Relaxed crystal structures

Ho2ZnIn3 (P3m1), relaxed in r2SCAN:
{"group": "P3m1", "cell": {"a": 4.758, "c": 7.195}, "sites": [["Ho", "1a", 0, 0, 0], ["Ho", "1a", 0, 0, 0.4803], ["Zn", "1b", "1/3", "2/3", 0.1992], ["In", "1b", "1/3", "2/3", 0.7857], ["In", "1c", "2/3", "1/3", 0.2523], ["In", "1c", "2/3", "1/3", 0.6961]]}

Ho2AgIn3 (P3m1), relaxed in r2SCAN:
{"group": "P3m1", "cell": {"a": 4.759, "c": 7.455}, "sites": [["Ho", "1a", 0, 0, 0], ["Ho", "1a", 0, 0, 0.4663], ["Ag", "1b", "1/3", "2/3", 0.1828], ["In", "1b", "1/3", "2/3", 0.7872], ["In", "1c", "2/3", "1/3", 0.2552], ["In", "1c", "2/3", "1/3", 0.6736]]}

Ho2CuGe3 (P3m1), relaxed in r2SCAN:
{"group": "P3m1", "cell": {"a": 4.168, "c": 7.869}, "sites": [["Ho", "1a", 0, 0, 0], ["Ho", "1a", 0, 0, 0.4806], ["Cu", "1b", "1/3", "2/3", 0.2408], ["Ge", "1b", "1/3", "2/3", 0.7602], ["Ge", "1c", "2/3", "1/3", 0.2372], ["Ge", "1c", "2/3", "1/3", 0.7215]]}

Ho2Rh3Ge (R-3m), relaxed in r2SCAN:
{"group": "R-3m", "cell": {"a": 5.548, "c": 11.722}, "sites": [["Ho", "6c", 0, 0, 0.3704], ["Rh", "9d", 0.5, 0, 0.5], ["Ge", "3a", 0, 0, 0]]}

CaHo2Te3 (P-3m1), relaxed in r2SCAN:
{"group": "P-3m1", "cell": {"a": 4.386, "c": 10.669}, "sites": [["Ca", "1a", 0, 0, 0], ["Ho", "2d", "1/3", "2/3", 0.3473], ["Te", "2d", "1/3", "2/3", 0.8245], ["Te", "1b", 0, 0, 0.5]]}

SrHo2Te3 (P-3m1), relaxed in r2SCAN:
{"group": "P-3m1", "cell": {"a": 4.451, "c": 10.865}, "sites": [["Sr", "1a", 0, 0, 0], ["Ho", "2d", "1/3", "2/3", 0.3525], ["Te", "2d", "1/3", "2/3", 0.8123], ["Te", "1b", 0, 0, 0.5]]}

SrHo2Te3 (P63/mmc), relaxed in r2SCAN:
{"group": "P6_3/mmc", "cell": {"a": 4.438, "c": 22.058}, "sites": [["Sr", "2a", 0, 0, 0], ["Te", "2b", 0, 0, 0.25], ["Te", "4f", "1/3", "2/3", 0.0925], ["Ho", "4f", "2/3", "1/3", 0.1701]]}

HoTe (P63/mmc), relaxed in r2SCAN:
{"group": "P6_3/mmc", "cell": {"a": 4.235, "c": 7.438}, "sites": [["Ho", "2a", 0, 0, 0], ["Te", "2c", "1/3", "2/3", 0.25]]}

NaHo2Te3 (P3m1), relaxed in r2SCAN:
{"group": "P3m1", "cell": {"a": 4.361, "c": 33.066}, "sites": [["Ho", "1a", 0, 0, 0], ["Te", "1c", "2/3", "1/3", 0.0529], ["Na", "1b", "1/3", "2/3", 0.1137], ["Te", "1a", 0, 0, 0.1748], ["Ho", "1c", "2/3", "1/3", 0.2268], ["Te", "1b", "1/3", "2/3", 0.2809], ["Ho", "1a", 0, 0, 0.3349], ["Te", "1c", "2/3", "1/3", 0.3871], ["Na", "1b", "1/3", "2/3", 0.4477], ["Te", "1a", 0, 0, 0.5089], ["Ho", "1c", "2/3", "1/3", 0.5611], ["Te", "1b", "1/3", "2/3", 0.6143], ["Ho", "1a", 0, 0, 0.6669], ["Te", "1c", "2/3", "1/3", 0.7197], ["Ho", "1b", "1/3", "2/3", 0.7729], ["Te", "1a", 0, 0, 0.825], ["Na", "1c", "2/3", "1/3", 0.8865], ["Te", "1b", "1/3", "2/3", 0.947]]}

CsHo2Te3 (R3m), relaxed in r2SCAN:
{"group": "R3m", "cell": {"a": 4.415, "c": 37.613}, "sites": [["Te", "3a", 0, 0, 0], ["Cs", "3a", 0, 0, 0.1652], ["Ho", "3a", 0, 0, 0.2863], ["Te", "3a", 0, 0, 0.4251], ["Te", "3a", 0, 0, 0.5746], ["Ho", "3a", 0, 0, 0.7137]]}

CsHo2Te3 (R3m), relaxed in PBEsol:
{"group": "R3m", "cell": {"a": 4.344, "c": 37.072}, "sites": [["Te", "3a", 0, 0, 0], ["Cs", "3a", 0, 0, 0.165], ["Ho", "3a", 0, 0, 0.2863], ["Te", "3a", 0, 0, 0.426], ["Te", "3a", 0, 0, 0.5738], ["Ho", "3a", 0, 0, 0.7138]]}

CsHo2Te3 (P63/mmc), relaxed in r2SCAN:
{"group": "P6_3/mmc", "cell": {"a": 4.424, "c": 24.892}, "sites": [["Te", "2a", 0, 0, 0], ["Cs", "2b", 0, 0, 0.25], ["Ho", "4f", "1/3", "2/3", 0.071], ["Te", "4f", "2/3", "1/3", 0.1383]]}

CsHo2Te3 (P-6m2), relaxed in r2SCAN:
{"group": "P-6m2", "cell": {"a": 4.452, "c": 12.458}, "sites": [["Cs", "1a", 0, 0, 0], ["Te", "1b", 0, 0, 0.5], ["Te", "2h", "1/3", "2/3", 0.2225], ["Ho", "2i", "2/3", "1/3", 0.354]]}

CsHo2Te3 (P-3m1), relaxed in r2SCAN:
{"group": "P-3m1", "cell": {"a": 4.426, "c": 12.453}, "sites": [["Cs", "1a", 0, 0, 0], ["Ho", "2d", "1/3", "2/3", 0.3581], ["Te", "2d", "1/3", "2/3", 0.7764], ["Te", "1b", 0, 0, 0.5]]}
